Relaxed structures from a DFT study of these cases:
- an O vacancy with 2 N in place of 2 O beside it near the interface of amorphous Al2O3 on amorphous InGaZnO4
- an O vacancy near the interface of amorphous Al2O3 on amorphous InGaZnO4

They can include metastable forms and reference structures, such as a clean host or a free molecule. Learned potentials proposed many of the starting structures, and made any amorphous part.

A periodic cell (Al52Ga20In20N2O155Zn20, charge +2, net moment 2 μB), relaxed in r2SCAN:
269
Lattice="11 0 0 0 11 0 0 0 25.6374" pbc="T T T"
In 2.335 3.473 0.081
O 9.747 4.947 0.137
O 0.377 10.026 0.18
O 7.516 9.32 0.344
N 5.488 6.87 0.496
Zn 6.87 0.141 0.616
Zn 3.653 0.578 0.688
Ga 6.065 5.118 1.031
In 3.614 7.774 1.013
O 5.744 3.236 1.105
In 0.194 6.136 1.123
O 1.492 7.816 1.109
In 9.444 9.108 1.096
O 3.097 2.25 1.597
O 8.849 2.869 1.64
Zn 10.776 3.029 1.567
O 3.385 9.847 1.566
O 0.297 1.092 1.651
Zn 1.494 9.811 1.797
O 5.633 0.359 2.13
O 0.865 4.46 2.23
Ga 5.853 2.12 2.538
O 9.735 7.414 2.512
O 8.866 10.533 2.561
N 6.561 5.557 2.85
O 4.492 7.707 3.019
Ga 10.425 0.374 3.084
Zn 8.477 6.081 3.308
Ga 2.91 2.081 3.4
In 4.418 9.976 3.442
O 0.46 9.76 3.456
Zn 8.81 2.929 3.563
O 1.23 6.749 3.615
O 7.167 1.983 3.811
O 4.664 2.721 3.855
Ga 10.891 7.966 3.917
O 2.944 0.369 4.022
Zn 5.135 4.749 4.046
Ga 1.373 4.879 3.956
Zn 3.034 7.125 4.247
O 9.327 4.611 4.285
O 10.058 1.542 4.43
O 1.718 3.006 4.386
O 6.204 9.52 4.374
In 7.681 10.983 4.41
O 3.291 5.188 4.478
In 6.1 7.471 4.465
Zn 1.715 10.176 4.979
O 7.975 6.949 5.132
O 3.139 8.858 5.063
Ga 5.739 2.38 5.509
O 6.271 4.177 5.547
Zn 0.116 2.825 5.611
O 10.733 8.05 5.702
O 0.862 4.884 5.827
O 8.983 10.168 5.806
O 6.691 0.934 6.067
In 8.349 4.956 6.074
O 5.062 6.8 6.143
In 2.79 3.978 6.286
O 4.132 2.268 6.521
Zn 0.358 6.493 6.718
In 8.821 8.258 6.74
O 1.012 10.69 6.715
In 3.918 8.294 6.974
In 9.966 0.494 7.062
Zn 2.756 0.882 7.09
O 1.462 2.498 7.139
O 9.687 2.633 7.062
Zn 5.645 5.384 7.436
O 9.498 6.247 7.422
O 4.202 10.371 7.353
O 1.852 7.613 7.566
O 7.03 8.782 7.791
In 6.394 10.823 7.782
O 3.968 4.476 7.936
O 7.42 4.475 7.868
Ga 0.922 9.209 7.852
O 10.195 8.925 8.444
O 8.387 0.397 8.472
Ga 4.357 2.715 8.51
O 6.018 1.901 8.635
In 8.027 2.577 8.566
In 0.243 3.106 8.755
O 3.295 1.172 9.078
Zn 8.577 5.543 9.076
O 4.205 8.304 9.088
O 10.881 1.022 9.204
O 5.897 6.101 9.306
O 1.958 9.733 9.343
Ga 3.87 10.197 9.269
O 9.466 3.843 9.65
Zn 2.271 7.556 9.586
In 6.317 8.144 9.668
O 5.66 10.418 9.896
Zn 1.577 0.542 9.96
O 1.665 3.915 9.996
Ga 10.005 7.958 10.063
O 8.327 7.116 10.208
In 9.343 0.238 10.447
O 4.502 3.409 10.355
Ga 4.699 5.269 10.4
O 0.485 6.939 10.352
Zn 5.976 1.399 10.563
O 7.902 1.778 10.67
O 3.187 6.371 10.79
Ga 2.844 2.998 11.166
O 9.762 9.381 11.253
O 2.09 1.387 11.574
In 1.206 5.346 11.609
In 9.148 3.062 11.716
O 3.409 9.35 11.784
Zn 7.498 6.384 11.978
Ga 4.222 7.5 11.978
O 5.918 8.447 11.964
O 5.415 5.913 12.057
O 5.152 1.233 12.262
O 10.973 3.678 12.282
Zn 5.044 10.321 12.313
O 10.083 1.025 12.37
O 8.103 4.668 12.448
O 2.809 4.178 12.549
Ga 0.865 1.244 12.913
Ga 9.805 8.946 13.058
O 8.307 7.793 13.228
Ga 2.284 9.13 13.263
Zn 4.331 4.847 13.439
O 0.538 8.283 13.379
O 3.224 7.369 13.489
O 0.583 5.618 13.636
Ga 5.952 2.015 13.677
O 7.823 2.199 13.73
Ga 6.688 8.46 13.788
O 1.478 10.755 13.818
O 5.874 3.817 14.012
O 6.258 10.217 14.047
Al 0.037 4.006 14.083
Al 7.718 4.101 14.073
O 0.725 2.358 14.334
O 9.505 10.021 14.517
Al 0.638 7.005 14.624
In 9.312 1.13 14.799
O 9.395 3.836 14.852
O 7.428 5.61 15.05
O 3.065 9.257 15.072
O 5.709 7.627 15.216
O 4.099 5.703 15.312
Al 3.612 7.529 15.299
O 5.332 1.463 15.368
O 10.184 7.28 15.564
Al 1.875 10.455 15.569
O 3.026 3.382 15.749
O 1.951 6.787 15.738
Al 6.185 10.942 15.661
Al 5.79 5.724 15.83
O 0.65 4.252 15.99
Al 2.427 5.045 16.035
Al 8.636 6.517 16.024
Al 9.792 9.023 15.986
Al 1.349 2.503 16.053
O 7.833 0.319 16.217
O 2.185 0.988 16.276
O 8.159 8.282 16.31
Al 4.565 2.775 16.366
O 0.418 9.7 16.351
O 10.482 1.892 16.517
Al 9.773 3.595 16.676
O 5.701 4.126 16.772
O 5.514 9.771 16.782
Al 6.492 8.238 16.915
O 8.042 2.837 17.219
O 8.918 5.18 17.188
O 3.941 7.681 17.247
O 6.634 6.408 17.37
Al 7.253 4.356 17.601
O 2.693 10.177 17.705
Al 7.884 1.178 17.765
O 2.493 5.203 17.81
Al 4.154 9.328 17.807
O 4.235 1.929 17.868
O 1.508 2.593 18.038
Al 2.585 1.048 18.11
Al 0.952 9.599 18.065
Al 2.705 6.88 18.271
O 10.295 3.539 18.507
O 1.355 7.957 18.536
O 6.459 0.559 18.628
Al 10.859 1.814 18.648
O 10.183 9.112 18.587
Al 1.159 4.309 18.653
O 6.748 8.521 18.691
O 0.836 0.228 18.836
O 9.291 0.853 18.775
O 0.124 5.752 18.922
Al 7.213 6.819 19.127
Al 9.457 5.068 19.222
O 7.465 4.728 19.323
O 8.941 6.841 19.339
Al 10.694 7.454 19.283
Al 5.048 1.516 19.397
O 4.55 9.354 19.594
Al 6.379 9.987 19.747
Al 9.479 10.333 19.652
O 3.31 0.884 19.862
O 3.482 6.745 19.864
O 1.907 4.247 20.334
O 5.965 6.41 20.327
O 5.875 2.822 20.375
O 0.449 1.953 20.479
O 7.982 10.169 20.483
Al 0.973 0.228 20.722
Al 6.121 4.639 20.706
Al 4.848 7.782 20.662
O 5.532 0.339 20.849
O 2.052 9.754 20.843
Al 3.735 10.459 20.909
O 9.753 4.721 20.986
Al 2.968 5.507 21.001
O 0.093 7.469 21.013
O 10.431 10.414 21.092
Al 1.306 3.045 21.515
O 6.195 8.78 21.455
O 4.406 4.652 21.633
Al 6.499 1.642 21.671
Al 1.656 8.168 21.747
Al 0.123 5.76 21.835
O 8.197 2.124 21.956
O 3.656 8.221 21.963
Al 8.755 3.85 22.132
O 1.891 6.331 22.108
Al 7.621 9.574 22.096
O 7.195 4.768 22.21
O 2.747 2.46 22.463
O 1.033 0.45 22.558
O 0.551 4.073 22.68
O 3.87 10.893 22.745
Al 4.181 3.398 22.852
Al 10.616 10.229 22.854
O 7.049 0.072 23.013
O 9.07 9.038 22.98
O 5.642 2.403 23.052
Al 2.51 0.879 23.283
O 10.14 6.001 23.303
O 0.755 8.849 23.256
Al 6.712 5.692 23.641
Al 4.181 7.905 23.582
Al 8.57 1.511 23.651
O 5.169 6.471 23.714
Al 5.378 10.777 23.674
O 9.226 3.35 23.816
Al 9.405 7.48 23.815
O 9.953 0.475 24.117
O 7.699 7.079 24.203
O 5.413 9.09 24.243
Al 10.84 4.415 24.312
O 4.138 3.533 24.63
O 2.863 8.168 24.689
Al 5.745 2.595 24.939
O 2.179 0.882 24.989
O 6.868 4.514 25.011
Al 1.083 8.485 24.987
O 5.199 0.799 25.117
O 7.519 1.865 25.098
Al 6.573 8.094 25.143
O 1.323 5.197 25.166
O 0.353 2.725 25.26
O 10.319 7.773 25.318
Al 0.377 0.87 25.414
Ga 8.474 3.59 25.628

A periodic cell (Al52Ga20In20N2O155Zn20), relaxed in r2SCAN:
269
Lattice="11 0 0 0 11 0 0 0 25.6374" pbc="T T T"
Ga 8.393 3.671 0.003
In 2.325 3.511 0.057
O 9.712 4.982 0.167
N 5.372 6.86 0.179
O 0.371 10.037 0.175
O 7.511 9.35 0.345
Zn 6.912 0.188 0.66
Zn 3.583 0.629 0.658
In 3.654 7.784 0.96
O 5.726 3.32 1.108
Ga 6.011 5.327 1.054
O 1.495 7.83 1.087
In 9.433 9.107 1.074
In 0.179 6.169 1.153
Zn 10.747 3.072 1.548
O 3.379 9.92 1.529
O 0.263 1.128 1.646
O 3.073 2.292 1.596
O 8.826 2.908 1.643
Zn 1.491 9.774 1.796
O 0.864 4.477 2.23
O 5.839 0.366 2.321
O 8.813 10.614 2.435
Ga 5.879 2.21 2.528
O 9.685 7.423 2.514
N 6.549 5.607 2.857
Ga 10.372 0.383 3.044
O 4.285 7.76 2.979
Zn 8.447 5.974 3.292
Ga 2.867 2.109 3.4
O 0.392 9.772 3.424
In 4.29 9.932 3.463
Zn 8.81 2.994 3.561
O 1.146 6.771 3.622
O 7.175 2.104 3.84
O 4.633 2.701 3.854
Ga 1.389 4.916 3.947
Ga 10.806 7.989 3.928
O 2.858 0.389 4.007
Zn 5.179 4.709 3.987
In 7.394 10.938 4.116
Zn 2.961 7.139 4.25
In 6.052 7.323 4.223
O 10.112 1.533 4.447
O 1.699 3.052 4.412
O 9.449 4.59 4.369
O 3.3 5.201 4.45
O 6.059 9.382 4.367
Zn 1.613 10.229 4.99
O 7.934 6.905 5.13
O 2.988 8.884 5.077
Ga 5.694 2.399 5.497
O 8.792 10.103 5.473
Zn 0.094 3.082 5.635
O 6.215 4.185 5.616
O 10.674 8.137 5.719
O 6.523 0.84 5.899
O 0.928 5.002 5.857
In 8.33 4.971 6.085
O 5.046 6.864 6.079
In 2.822 4.052 6.302
In 9.775 0.632 6.441
O 4.106 2.31 6.559
In 8.711 8.28 6.623
Zn 0.329 6.586 6.743
O 0.84 10.794 6.687
O 9.639 2.733 6.947
In 3.883 8.337 6.912
Zn 2.669 0.979 7.12
O 1.44 2.591 7.158
O 4.115 10.437 7.293
Zn 5.638 5.444 7.373
O 9.48 6.326 7.443
O 1.759 7.754 7.589
In 6.348 10.846 7.671
O 7.066 8.851 7.827
O 7.417 4.505 7.893
Ga 0.825 9.359 7.885
O 3.99 4.521 7.966
O 8.442 0.469 8.098
In 8.073 2.591 8.512
Ga 4.397 2.75 8.524
O 6.064 1.904 8.61
O 10.116 9.074 8.58
In 0.271 3.085 8.825
O 4.178 8.375 9.031
O 3.296 1.219 9.116
Zn 8.597 5.538 9.079
Ga 3.854 10.27 9.194
O 5.875 6.168 9.261
O 1.937 9.813 9.351
O 10.949 1.126 9.492
O 9.455 3.802 9.638
Zn 2.273 7.643 9.565
In 6.287 8.181 9.668
O 5.67 10.438 9.796
In 9.352 10.933 9.937
O 1.753 3.911 9.993
Ga 10.002 7.918 10.103
Zn 1.623 0.543 10.165
O 8.331 7.093 10.229
O 0.507 6.943 10.339
O 4.566 3.44 10.351
Ga 4.707 5.307 10.369
Zn 6.089 1.305 10.54
O 8.054 1.499 10.564
O 3.209 6.443 10.761
Ga 2.92 3.001 11.185
O 9.794 9.393 11.264
In 1.274 5.361 11.568
O 2.191 1.414 11.735
In 9.182 2.824 11.713
O 5.894 8.514 11.926
O 3.376 9.381 11.852
O 5.456 5.951 12.024
Zn 7.539 6.28 11.968
Ga 4.229 7.537 11.982
O 10.965 3.704 12.13
O 5.219 1.255 12.232
O 8.138 4.529 12.374
Zn 4.995 10.357 12.385
O 2.892 4.257 12.499
O 10.16 1.129 12.795
Ga 0.983 1.29 13.117
Ga 9.814 8.927 13.059
O 8.305 7.761 13.169
Ga 2.288 9.131 13.35
O 0.56 8.258 13.399
Zn 4.359 4.931 13.46
O 3.28 7.341 13.514
O 0.632 5.585 13.626
Ga 5.934 2.059 13.691
Ga 6.698 8.445 13.747
O 7.797 2.195 13.764
Al 0.02 3.985 13.878
O 5.889 3.861 14.006
Al 7.774 4.071 14.044
O 6.253 10.203 14.03
O 1.516 10.755 13.965
O 1.052 2.642 14.335
O 9.5 9.924 14.544
Al 0.67 6.957 14.635
In 9.302 1.052 14.793
O 9.497 3.86 14.806
O 7.477 5.58 15.017
O 3.103 9.22 15.112
O 5.754 7.612 15.194
Al 3.66 7.501 15.34
O 5.323 1.455 15.371
O 4.156 5.694 15.374
O 10.21 7.204 15.567
Al 6.184 10.927 15.645
O 1.989 6.753 15.734
Al 1.943 10.414 15.724
Al 5.856 5.66 15.842
O 3.079 3.412 15.89
Al 9.833 8.947 15.993
Al 1.401 2.534 16.115
Al 8.653 6.461 16.051
O 7.831 0.25 16.207
Al 2.496 5.067 16.165
O 2.226 1.004 16.322
O 8.205 8.229 16.328
O 10.55 1.874 16.381
O 0.712 4.266 16.407
O 0.437 9.63 16.414
Al 4.589 2.728 16.451
Al 9.857 3.56 16.662
O 5.52 9.75 16.749
O 5.762 4.065 16.795
Al 6.518 8.228 16.891
O 8.098 2.73 17.142
O 8.916 5.098 17.173
O 6.672 6.392 17.349
O 3.992 7.667 17.295
Al 7.322 4.217 17.613
O 2.687 10.127 17.655
Al 7.9 1.1 17.765
Al 4.194 9.33 17.833
O 4.258 1.859 17.936
O 2.61 5.244 17.934
O 1.522 2.535 18.138
Al 0.972 9.53 18.14
Al 2.591 1.012 18.181
Al 2.85 6.896 18.443
O 10.255 3.452 18.536
Al 1.127 4.321 18.508
O 6.484 0.51 18.649
O 1.419 7.895 18.616
O 9.333 0.778 18.741
Al 10.884 1.783 18.749
O 6.805 8.524 18.655
O 10.216 9.041 18.652
O 0.066 5.712 18.847
O 0.857 0.186 18.867
Al 7.216 6.841 19.091
O 7.53 4.539 19.328
Al 9.441 4.989 19.251
Al 10.698 7.379 19.298
O 8.924 6.772 19.358
Al 5.054 1.391 19.467
O 4.575 9.408 19.552
Al 9.474 10.281 19.671
Al 6.359 9.898 19.783
O 3.305 0.785 19.93
O 3.572 6.731 20.055
O 1.787 4.289 20.336
O 6.04 6.282 20.266
O 5.9 2.721 20.4
O 0.416 1.902 20.541
O 7.98 10.166 20.505
Al 6.163 4.526 20.671
Al 0.977 0.184 20.752
O 1.975 9.688 20.804
O 5.568 0.26 20.91
O 9.77 4.686 21.02
Al 2.945 5.43 21.039
O 0.103 7.385 21.024
Al 3.72 10.255 20.969
Al 5 7.468 21.118
O 10.411 10.398 21.116
O 6.286 8.698 21.426
Al 1.259 3.057 21.509
O 4.383 4.502 21.553
Al 6.534 1.569 21.698
Al 1.64 8.148 21.758
Al 0.144 5.727 21.871
O 8.209 2.126 21.994
O 3.674 8.476 21.966
Al 7.628 9.578 22.125
Al 8.728 3.865 22.166
O 7.158 4.737 22.218
O 1.942 6.342 22.167
O 2.692 2.437 22.437
O 1.026 0.38 22.585
O 0.568 4.077 22.726
Al 4.174 3.291 22.8
O 3.869 10.938 22.804
O 5.166 6.661 22.909
Al 10.597 10.21 22.875
O 9.067 9.036 23.011
O 7.073 0.077 23.052
O 5.624 2.305 23.077
Al 2.484 0.878 23.281
O 10.121 5.993 23.316
O 0.719 8.815 23.252
Al 6.564 5.767 23.572
Al 4.187 7.999 23.587
Al 8.574 1.543 23.69
Al 5.38 10.87 23.724
O 9.214 3.38 23.848
Al 9.355 7.458 23.826
O 9.947 0.493 24.138
O 7.624 7.101 24.165
O 5.432 9.152 24.229
Al 10.807 4.429 24.34
O 4.107 3.538 24.57
O 2.841 8.212 24.655
O 6.772 4.543 24.944
O 2.143 0.936 24.983
Al 5.742 2.681 24.968
Al 1.069 8.484 24.979
O 7.512 1.91 25.122
O 5.214 0.841 25.221
O 1.287 5.231 25.183
Al 6.542 8.127 25.183
O 0.337 2.757 25.267
O 10.292 7.771 25.317
Al 0.351 0.892 25.421

A periodic cell (Al52Ga20In20N2O155Zn20, charge -1, net moment 1 μB), relaxed in r2SCAN:
269
Lattice="11 0 0 0 11 0 0 0 25.6374" pbc="T T T"
Ga 8.368 3.708 0.219
N 5.328 6.909 0.153
O 0.218 9.911 0.21
O 7.464 9.401 0.332
In 2.645 4.093 0.494
Zn 3.514 0.622 0.649
Zn 6.849 0.222 0.657
O 8.921 5.331 0.987
Ga 5.966 5.385 1.048
In 3.544 7.667 0.999
O 5.767 3.313 1.141
In 10.908 6.146 1.137
O 1.376 7.729 1.083
In 9.361 9.063 1.065
O 3.311 9.875 1.544
O 3.036 2.273 1.618
O 9.134 2.691 1.589
Zn 0.06 2.883 1.611
O 0.413 0.942 1.715
Zn 1.429 9.698 1.802
O 0.863 4.52 2.2
O 5.788 0.346 2.333
Ga 5.822 2.186 2.547
O 9.646 7.504 2.536
O 8.79 10.594 2.456
N 6.437 5.612 2.868
Zn 8.414 5.713 2.9
O 4.247 7.734 2.996
Ga 10.361 0.309 3.07
Ga 2.85 2.061 3.424
In 4.257 9.898 3.449
Zn 8.877 2.908 3.486
O 0.387 9.729 3.479
O 1.09 6.762 3.722
O 7.187 2.102 3.787
O 4.606 2.691 3.881
Zn 5.093 4.719 3.971
Ga 1.339 4.915 3.967
Ga 10.733 7.978 3.974
O 2.884 0.378 4.106
In 7.369 10.931 4.108
In 6.088 7.318 4.203
O 9.394 4.565 4.28
Zn 2.929 7.128 4.274
O 1.636 3.037 4.357
O 6.028 9.381 4.378
O 10.119 1.486 4.46
O 3.24 5.183 4.505
Zn 1.601 10.193 5.008
O 2.982 8.864 5.111
O 7.926 6.957 5.154
Ga 5.692 2.419 5.501
O 8.757 10.089 5.48
Zn 0.108 3.018 5.643
O 6.176 4.206 5.59
O 10.674 8.167 5.779
O 6.553 0.879 5.907
O 0.879 4.95 5.89
In 8.291 5.036 5.972
O 5.052 6.851 6.072
In 2.808 4.062 6.339
In 9.775 0.582 6.449
O 4.117 2.323 6.578
In 8.688 8.274 6.637
Zn 0.314 6.569 6.739
O 0.84 10.779 6.712
In 3.908 8.322 6.916
O 9.717 2.657 7.003
Zn 2.698 0.954 7.099
O 1.48 2.562 7.161
Zn 5.648 5.423 7.342
O 4.139 10.429 7.303
O 9.47 6.324 7.436
O 1.763 7.72 7.603
In 6.346 10.854 7.669
O 7.448 4.484 7.813
O 7.056 8.863 7.849
Ga 0.819 9.321 7.874
O 3.997 4.527 8.001
O 8.433 0.453 8.111
In 8.081 2.586 8.485
Ga 4.395 2.738 8.532
O 6.069 1.907 8.621
O 10.119 9.076 8.613
In 0.258 3.061 8.797
Zn 8.581 5.532 9.034
O 4.188 8.361 9.039
O 3.302 1.204 9.12
O 5.905 6.145 9.243
Ga 3.86 10.257 9.202
O 1.942 9.796 9.342
O 10.94 1.136 9.557
O 9.444 3.801 9.635
Zn 2.269 7.635 9.565
In 6.291 8.167 9.671
O 5.664 10.436 9.823
In 9.348 10.922 9.944
O 1.728 3.904 9.986
Ga 9.994 7.912 10.122
Zn 1.63 0.529 10.153
O 8.329 7.075 10.23
Ga 4.701 5.299 10.325
O 4.556 3.431 10.361
O 0.504 6.947 10.365
Zn 6.094 1.308 10.545
O 8.055 1.493 10.572
O 3.208 6.429 10.75
Ga 2.9 3.002 11.177
O 9.775 9.386 11.287
In 1.257 5.353 11.567
O 2.188 1.41 11.73
In 9.194 2.826 11.69
O 3.379 9.371 11.839
O 5.897 8.501 11.931
O 5.451 5.939 11.998
Zn 7.538 6.27 11.96
Ga 4.229 7.524 11.969
O 10.969 3.694 12.147
O 5.217 1.251 12.236
O 8.147 4.524 12.378
Zn 5.007 10.35 12.356
O 2.869 4.249 12.503
O 10.154 1.127 12.807
Ga 0.98 1.287 13.106
Ga 9.809 8.929 13.083
O 8.305 7.754 13.183
Ga 2.295 9.126 13.341
Zn 4.355 4.925 13.436
O 0.56 8.264 13.408
O 3.281 7.339 13.505
O 0.613 5.59 13.633
Ga 5.927 2.058 13.693
Ga 6.697 8.443 13.748
O 7.787 2.191 13.778
Al 0.025 3.981 13.896
O 5.885 3.865 13.997
Al 7.774 4.063 14.042
O 6.254 10.201 14.029
O 1.535 10.758 13.954
O 1.044 2.623 14.344
Al 0.663 6.963 14.642
O 9.505 9.925 14.572
In 9.303 1.056 14.797
O 9.494 3.838 14.812
O 7.483 5.58 15.009
O 3.124 9.224 15.101
O 5.751 7.61 15.193
Al 3.665 7.505 15.332
O 5.316 1.456 15.375
O 4.152 5.699 15.361
O 10.211 7.214 15.589
Al 6.181 10.927 15.642
O 1.993 6.765 15.729
Al 1.97 10.423 15.71
Al 5.855 5.666 15.821
O 3.086 3.42 15.88
Al 9.842 8.957 16.035
Al 1.419 2.54 16.114
Al 8.644 6.477 16.052
O 7.825 0.269 16.202
Al 2.498 5.076 16.154
O 2.256 1.012 16.313
O 8.198 8.241 16.335
O 10.555 1.871 16.419
O 0.715 4.274 16.372
O 0.469 9.634 16.391
Al 4.592 2.737 16.453
Al 9.858 3.571 16.658
O 5.524 9.749 16.75
O 5.762 4.076 16.776
Al 6.514 8.226 16.905
O 8.088 2.75 17.164
O 8.919 5.108 17.164
O 6.67 6.392 17.336
O 3.994 7.67 17.31
Al 7.311 4.248 17.606
O 2.711 10.137 17.651
Al 7.883 1.113 17.761
Al 4.208 9.333 17.849
O 2.608 5.251 17.922
O 4.276 1.897 17.958
O 1.535 2.545 18.108
Al 0.992 9.539 18.115
Al 2.615 1.028 18.18
O 10.267 3.465 18.509
Al 1.131 4.322 18.506
Al 2.844 6.897 18.451
O 6.472 0.518 18.636
O 1.414 7.904 18.599
O 10.204 9.049 18.58
O 9.319 0.77 18.721
Al 10.874 1.775 18.668
O 6.767 8.511 18.674
O 0.86 0.19 18.823
O 0.075 5.721 18.838
Al 7.201 6.812 19.102
Al 9.438 5.001 19.229
O 7.503 4.638 19.308
O 8.926 6.797 19.323
Al 10.692 7.391 19.267
Al 5.087 1.432 19.499
O 4.56 9.443 19.575
Al 9.451 10.263 19.637
Al 6.339 9.919 19.799
O 3.318 0.814 19.931
O 3.527 6.74 20.084
O 1.817 4.261 20.307
O 6.007 6.316 20.297
O 5.962 2.775 20.419
O 0.4 1.893 20.468
O 7.971 10.148 20.493
Al 0.934 0.183 20.713
Al 6.184 4.569 20.726
O 1.946 9.701 20.769
O 5.63 0.339 20.921
O 9.759 4.683 20.962
O 0.079 7.419 20.998
Al 3.678 10.282 20.967
Al 2.918 5.425 21.065
O 10.388 10.377 21.079
Al 4.96 7.492 21.157
Al 1.268 3.013 21.436
O 6.226 8.752 21.457
O 4.351 4.499 21.595
Al 6.599 1.663 21.755
Al 0.05 5.755 21.833
Al 1.616 8.16 21.752
O 3.59 8.483 21.986
Al 7.589 9.626 22.132
O 8.229 2.347 22.207
O 1.845 6.303 22.171
O 7.137 4.845 22.278
Al 8.819 4.199 22.398
O 0.977 0.411 22.527
O 2.638 2.436 22.481
O 0.485 4.013 22.631
O 3.847 10.968 22.743
Al 4.12 3.296 22.853
O 5.075 6.697 22.915
Al 10.564 10.22 22.854
O 9.03 9.06 22.994
O 7.077 0.137 23.056
O 5.574 2.304 23.1
O 9.752 5.927 23.093
O 0.691 8.828 23.241
Al 2.433 0.838 23.288
Al 6.453 5.814 23.638
Al 4.125 8.045 23.619
Al 5.35 10.957 23.693
Al 8.597 1.612 23.801
Al 9.225 7.443 23.756
O 9.314 3.499 24.141
O 9.951 0.502 24.152
O 7.511 7.175 24.152
O 5.359 9.227 24.22
Al 0.091 3.907 24.308
O 4.08 3.575 24.607
O 2.757 8.12 24.673
O 6.701 4.545 24.946
O 2.111 0.526 24.951
Al 5.731 2.735 24.99
Al 0.983 8.407 24.974
O 5.175 0.878 25.226
O 7.492 1.957 25.184
O 0.945 5.15 25.198
O 10.208 7.665 25.227
Al 6.465 8.204 25.182
O 0.544 2.552 25.314
Al 0.396 0.739 25.466
